Relaxed structures from a DFT study of trifluoroacetylacetone (enol) adsorbed on bare W(110)

They can include metastable forms and reference structures, such as a clean host or a free molecule. Learned potentials proposed many of the starting structures, and made any amorphous part.

A slab (C5F3H5O2W64), relaxed in r2SCAN+rVV10 with the first 32 atoms held:
79
Lattice="10.9511 0 0 -3.6504 10.3248 0 0 0 28" pbc="T T F"
W 0.913 1.291 5
W 3.65 1.291 5
W 6.388 1.291 5
W 9.126 1.291 5
W 0 3.872 5
W 2.738 3.872 5
W 5.476 3.872 5
W 8.213 3.872 5
W -0.913 6.453 5
W 1.825 6.453 5
W 4.563 6.453 5
W 7.301 6.453 5
W -1.825 9.034 5
W 0.913 9.034 5
W 3.65 9.034 5
W 6.388 9.034 5
W 0 0 7.235
W 2.738 0 7.235
W 5.476 0 7.235
W 8.213 0 7.235
W -0.913 2.581 7.235
W 1.825 2.581 7.235
W 4.563 2.581 7.235
W 7.301 2.581 7.235
W -1.825 5.162 7.235
W 0.913 5.162 7.235
W 3.65 5.162 7.235
W 6.388 5.162 7.235
W -2.738 7.744 7.235
W 0 7.744 7.235
W 2.738 7.744 7.235
W 5.476 7.744 7.235
W 2.719 3.856 9.448
W 0.915 1.291 9.479
W 3.656 1.281 9.474
W 6.394 1.286 9.467
W 9.123 1.301 9.477
W -0.012 3.874 9.478
W 5.467 3.864 9.471
W 8.191 3.888 9.486
W -0.909 6.449 9.464
W 1.835 6.444 9.49
W 4.568 6.455 9.491
W 7.281 6.465 9.489
W -1.814 9.034 9.47
W 0.934 9.023 9.478
W 3.671 9.021 9.498
W 6.4 9.053 9.455
W 0.006 0.022 11.616
W 8.227 0.034 11.626
W 1.821 2.567 11.607
W 4.573 2.551 11.61
W 7.284 2.596 11.635
W 10.025 2.581 11.641
W 9.115 5.172 11.624
W 0.012 7.743 11.622
W -2.691 7.762 11.601
W -0.9 10.319 11.638
W 1.85 10.322 11.639
W 3.61 5.12 11.656
W 0.871 5.155 11.658
W 2.714 7.755 11.735
W 6.326 5.188 11.775
W 5.551 7.805 11.769
C 3.336 5.776 13.714
C 4.746 5.333 13.792
C 5.867 6.276 13.77
O 3.066 7.199 13.831
O 5.481 7.63 13.763
H 3.967 7.602 14.064
F 1.088 5.238 14.226
H 4.908 4.418 14.35
H 7.832 6.701 14.531
H 7.353 5.006 14.707
C 2.393 5.094 14.665
C 6.994 6.036 14.747
F 2.614 3.782 14.781
H 6.633 6.244 15.762
F 2.412 5.619 15.896

A slab (C5F3H5O2W64), relaxed in r2SCAN+rVV10 with the first 32 atoms held:
79
Lattice="10.9511 0 0 -3.6504 10.3248 0 0 0 28" pbc="T T F"
W 0.913 1.291 5
W 3.65 1.291 5
W 6.388 1.291 5
W 9.126 1.291 5
W 0 3.872 5
W 2.738 3.872 5
W 5.476 3.872 5
W 8.213 3.872 5
W -0.913 6.453 5
W 1.825 6.453 5
W 4.563 6.453 5
W 7.301 6.453 5
W -1.825 9.034 5
W 0.913 9.034 5
W 3.65 9.034 5
W 6.388 9.034 5
W 0 0 7.235
W 2.738 0 7.235
W 5.476 0 7.235
W 8.213 0 7.235
W -0.913 2.581 7.235
W 1.825 2.581 7.235
W 4.563 2.581 7.235
W 7.301 2.581 7.235
W -1.825 5.162 7.235
W 0.913 5.162 7.235
W 3.65 5.162 7.235
W 6.388 5.162 7.235
W -2.738 7.744 7.235
W 0 7.744 7.235
W 2.738 7.744 7.235
W 5.476 7.744 7.235
W 0.902 1.269 9.447
W 3.642 1.295 9.483
W 6.367 1.31 9.484
W 9.117 1.291 9.473
W 0 3.861 9.472
W 2.749 3.873 9.498
W 5.465 3.884 9.485
W 8.213 3.872 9.471
W -0.895 6.438 9.484
W 1.837 6.445 9.483
W 4.574 6.469 9.458
W 7.312 6.456 9.477
W -1.818 9.026 9.479
W 0.911 9.033 9.469
W 3.649 9.043 9.471
W 6.388 9.033 9.479
W 8.207 0.01 11.64
W 1.79 2.517 11.642
W 7.296 2.6 11.634
W 10.021 2.578 11.622
W -1.796 5.15 11.642
W 6.407 5.178 11.617
W -2.728 7.736 11.639
W 0.023 7.728 11.633
W 2.746 7.773 11.613
W 5.491 7.755 11.625
W -0.909 10.295 11.649
W 1.824 10.323 11.617
W 7.282 10.317 11.608
W 0.936 5.165 11.748
W 3.678 5.215 11.692
W 4.559 2.567 11.817
C 2.834 2.224 13.809
O 4.15 2.659 13.78
C 1.922 4.659 13.759
O 3.335 5.055 13.809
C 1.77 3.177 13.868
H 3.2 0.071 13.962
H 3.857 4.267 14.123
H 0.872 2.849 14.378
C 2.667 0.895 14.488
H 1.621 0.623 14.609
C 1.289 5.364 14.949
F 1.43 6.698 14.89
F -0.025 5.089 15.036
H 3.151 0.935 15.471
F 1.851 4.969 16.114

A slab (C5F3H5O2W64), relaxed in r2SCAN+rVV10 with the first 32 atoms held:
79
Lattice="10.9511 0 0 -3.6504 10.3248 0 0 0 28" pbc="T T F"
W 0.913 1.291 5
W 3.65 1.291 5
W 6.388 1.291 5
W 9.126 1.291 5
W 0 3.872 5
W 2.738 3.872 5
W 5.476 3.872 5
W 8.213 3.872 5
W -0.913 6.453 5
W 1.825 6.453 5
W 4.563 6.453 5
W 7.301 6.453 5
W -1.825 9.034 5
W 0.913 9.034 5
W 3.65 9.034 5
W 6.388 9.034 5
W 0 0 7.235
W 2.738 0 7.235
W 5.476 0 7.235
W 8.213 0 7.235
W -0.913 2.581 7.235
W 1.825 2.581 7.235
W 4.563 2.581 7.235
W 7.301 2.581 7.235
W -1.825 5.162 7.235
W 0.913 5.162 7.235
W 3.65 5.162 7.235
W 6.388 5.162 7.235
W -2.738 7.744 7.235
W 0 7.744 7.235
W 2.738 7.744 7.235
W 5.476 7.744 7.235
W 4.584 6.474 9.443
W 7.31 6.469 9.447
W 0.905 1.292 9.481
W 3.643 1.283 9.47
W 6.372 1.307 9.494
W 9.118 1.298 9.471
W -0.001 3.871 9.477
W 2.747 3.862 9.498
W 5.465 3.876 9.524
W 8.201 3.882 9.488
W -0.906 6.447 9.482
W 1.834 6.439 9.483
W -1.827 9.032 9.479
W 0.909 9.031 9.469
W 3.645 9.041 9.459
W 6.389 9.047 9.476
W 8.179 0.004 11.629
W 1.802 2.572 11.623
W 10.01 2.582 11.634
W -1.813 5.154 11.639
W -0.003 7.74 11.644
W 2.738 7.741 11.629
W 8.207 7.73 11.62
W 5.469 7.772 11.599
W -0.934 10.3 11.62
W 1.793 10.28 11.618
W 7.287 10.319 11.641
W 7.302 2.522 11.694
W 0.883 5.164 11.665
W 3.643 5.226 11.711
W 6.391 5.21 11.707
W 4.538 2.492 11.766
O 6.033 2.848 13.315
O 3.442 3.073 13.703
C 6.235 4.215 13.694
C 5.009 5.013 13.742
C 3.614 4.523 13.751
H 5.129 5.941 14.292
H 3.816 2.628 14.487
F 1.403 4.869 14.54
H 8.137 3.835 14.6
C 7.196 4.333 14.844
C 2.714 5.058 14.829
H 7.407 5.383 15.05
F 2.898 6.361 15.051
H 6.778 3.874 15.748
F 2.924 4.413 16.008

A slab (C5F3H5O2W64), relaxed in r2SCAN+rVV10 with the first 32 atoms held:
79
Lattice="10.9511 0 0 -3.6504 10.3248 0 0 0 28" pbc="T T F"
W 0.913 1.291 5
W 3.65 1.291 5
W 6.388 1.291 5
W 9.126 1.291 5
W 0 3.872 5
W 2.738 3.872 5
W 5.476 3.872 5
W 8.213 3.872 5
W -0.913 6.453 5
W 1.825 6.453 5
W 4.563 6.453 5
W 7.301 6.453 5
W -1.825 9.034 5
W 0.913 9.034 5
W 3.65 9.034 5
W 6.388 9.034 5
W 0 0 7.235
W 2.738 0 7.235
W 5.476 0 7.235
W 8.213 0 7.235
W -0.913 2.581 7.235
W 1.825 2.581 7.235
W 4.563 2.581 7.235
W 7.301 2.581 7.235
W -1.825 5.162 7.235
W 0.913 5.162 7.235
W 3.65 5.162 7.235
W 6.388 5.162 7.235
W -2.738 7.744 7.235
W 0 7.744 7.235
W 2.738 7.744 7.235
W 5.476 7.744 7.235
W 3.626 1.269 9.445
W 0.905 1.272 9.453
W 6.388 1.302 9.48
W 9.119 1.3 9.481
W 0.018 3.858 9.494
W 2.747 3.867 9.512
W 5.474 3.878 9.511
W 8.211 3.876 9.487
W -0.905 6.445 9.475
W 1.825 6.443 9.476
W 4.577 6.458 9.475
W 7.312 6.454 9.476
W -1.825 9.022 9.478
W 0.916 9.03 9.456
W 3.654 9.036 9.462
W 6.391 9.035 9.479
W 0.017 0.017 11.626
W 8.209 0.003 11.638
W -0.912 2.587 11.635
W -1.815 5.162 11.634
W -2.731 7.735 11.637
W 0.031 7.744 11.64
W 2.768 7.779 11.605
W 5.497 7.785 11.621
W -0.913 10.294 11.601
W 1.828 10.314 11.626
W 4.572 2.46 11.686
W 1.851 2.577 11.747
W 7.34 2.557 11.698
W 0.907 5.225 11.68
W 6.389 5.161 11.694
W 3.67 5.26 11.695
O 4.931 4.722 13.321
O 2.163 4.919 13.513
C 3.397 2.801 13.739
C 4.76 3.357 13.656
C 2.069 3.452 13.753
F 7.039 2.968 14.222
H 3.39 1.87 14.297
H 2.222 5.473 14.312
C 5.742 2.929 14.706
H 0.191 3.62 14.767
C 1.182 3.192 14.936
F 5.539 1.682 15.136
H 1.063 2.117 15.071
F 5.749 3.738 15.777
H 1.607 3.605 15.862

A slab (C5F3H5O2W64), relaxed in rev-vdW-DF2 with the first 32 atoms held:
79
Lattice="10.9873 0 0 -3.6624 10.3589 0 0 0 28.0924" pbc="T T F"
W 0.916 1.295 5.016
W 3.662 1.295 5.016
W 6.409 1.295 5.016
W 9.156 1.295 5.016
W 0 3.885 5.016
W 2.747 3.885 5.016
W 5.494 3.885 5.016
W 8.24 3.885 5.016
W -0.916 6.474 5.016
W 1.831 6.474 5.016
W 4.578 6.474 5.016
W 7.325 6.474 5.016
W -1.831 9.064 5.016
W 0.916 9.064 5.016
W 3.662 9.064 5.016
W 6.409 9.064 5.016
W 0 0 7.259
W 2.747 0 7.259
W 5.494 0 7.259
W 8.24 0 7.259
W -0.916 2.59 7.259
W 1.831 2.59 7.259
W 4.578 2.59 7.259
W 7.325 2.59 7.259
W -1.831 5.179 7.259
W 0.916 5.179 7.259
W 3.662 5.179 7.259
W 6.409 5.179 7.259
W -2.747 7.77 7.259
W 0 7.77 7.259
W 2.747 7.77 7.259
W 5.494 7.77 7.259
W 0.918 1.295 9.506
W 3.669 1.284 9.502
W 6.415 1.29 9.495
W 9.153 1.306 9.505
W -0.013 3.888 9.506
W 2.73 3.868 9.475
W 5.485 3.876 9.497
W 8.216 3.902 9.515
W -0.913 6.471 9.492
W 1.842 6.464 9.518
W 4.584 6.476 9.517
W 7.306 6.487 9.516
W -1.819 9.064 9.499
W 0.939 9.052 9.508
W 3.682 9.05 9.525
W 6.421 9.085 9.481
W 1.825 2.575 11.642
W 4.585 2.556 11.642
W -2.697 7.792 11.633
W 0.012 0.027 11.653
W 8.259 0.037 11.658
W 7.306 2.607 11.67
W 10.058 2.591 11.676
W 3.624 5.135 11.694
W 0.873 5.168 11.678
W 9.144 5.191 11.662
W 0.013 7.765 11.658
W -0.901 10.352 11.671
W 1.857 10.354 11.673
W 6.35 5.203 11.803
W 2.723 7.777 11.765
W 5.565 7.834 11.782
C 4.783 5.342 13.829
C 3.365 5.784 13.767
C 5.91 6.281 13.812
O 5.528 7.645 13.787
O 3.096 7.216 13.871
H 4.012 7.623 14.097
H 4.947 4.416 14.384
F 1.118 5.263 14.369
H 7.892 6.698 14.568
H 7.377 5.006 14.794
C 2.442 5.107 14.751
C 7.034 6.051 14.802
F 2.663 3.779 14.856
H 6.674 6.298 15.817
F 2.524 5.63 15.997

A slab (C5F3H5O2W64), relaxed in vdW-DF2 with the first 32 atoms held:
79
Lattice="11.2424 0 0 -3.7475 10.5994 0 0 0 28.7448" pbc="T T F"
W 0.937 1.325 5.133
W 3.747 1.325 5.133
W 6.558 1.325 5.133
W 9.369 1.325 5.133
W 0 3.975 5.133
W 2.811 3.975 5.133
W 5.622 3.975 5.133
W 8.431 3.975 5.133
W -0.937 6.625 5.133
W 1.873 6.625 5.133
W 4.684 6.625 5.133
W 7.495 6.625 5.133
W -1.874 9.274 5.133
W 0.937 9.274 5.133
W 3.747 9.274 5.133
W 6.558 9.274 5.133
W 0 0 7.428
W 2.811 0 7.428
W 5.622 0 7.428
W 8.431 0 7.428
W -0.937 2.65 7.428
W 1.873 2.65 7.428
W 4.684 2.65 7.428
W 7.495 2.65 7.428
W -1.874 5.299 7.428
W 0.937 5.299 7.428
W 3.747 5.299 7.428
W 6.558 5.299 7.428
W -2.811 7.95 7.428
W 0 7.95 7.428
W 2.811 7.95 7.428
W 5.622 7.95 7.428
W 0.941 1.328 9.729
W 3.752 1.311 9.725
W 6.563 1.32 9.717
W 9.365 1.335 9.726
W -0.014 3.977 9.728
W 2.797 3.957 9.7
W 5.608 3.968 9.723
W 8.405 3.996 9.741
W -0.935 6.624 9.713
W 1.889 6.613 9.746
W 7.469 6.638 9.749
W -1.861 9.273 9.723
W 0.962 9.261 9.732
W 3.766 9.258 9.749
W 6.57 9.301 9.698
W 4.69 6.627 9.759
W 0.018 0.032 11.923
W 8.46 0.026 11.933
W 1.863 2.631 11.917
W 4.681 2.605 11.915
W 10.285 2.647 11.949
W 7.47 2.665 11.944
W 0.887 5.281 11.933
W 9.356 5.313 11.94
W 0.015 7.942 11.934
W -2.758 7.973 11.905
W -0.922 10.592 11.947
W 1.905 10.589 11.948
W 3.707 5.231 11.991
W 2.779 7.961 12.038
W 6.515 5.281 12.088
W 5.694 8.046 12.066
O 5.803 7.698 14.066
C 3.53 5.848 14.154
C 6.1 6.316 14.24
O 3.211 7.312 14.221
C 4.949 5.449 14.291
H 4.03 7.765 14.541
H 5.101 4.493 14.774
F 1.263 5.388 14.842
H 8.114 6.648 14.972
C 2.604 5.192 15.164
F 2.797 3.836 15.252
H 7.473 5.04 15.348
C 7.217 6.097 15.258
H 6.884 6.463 16.237
F 2.759 5.699 16.436
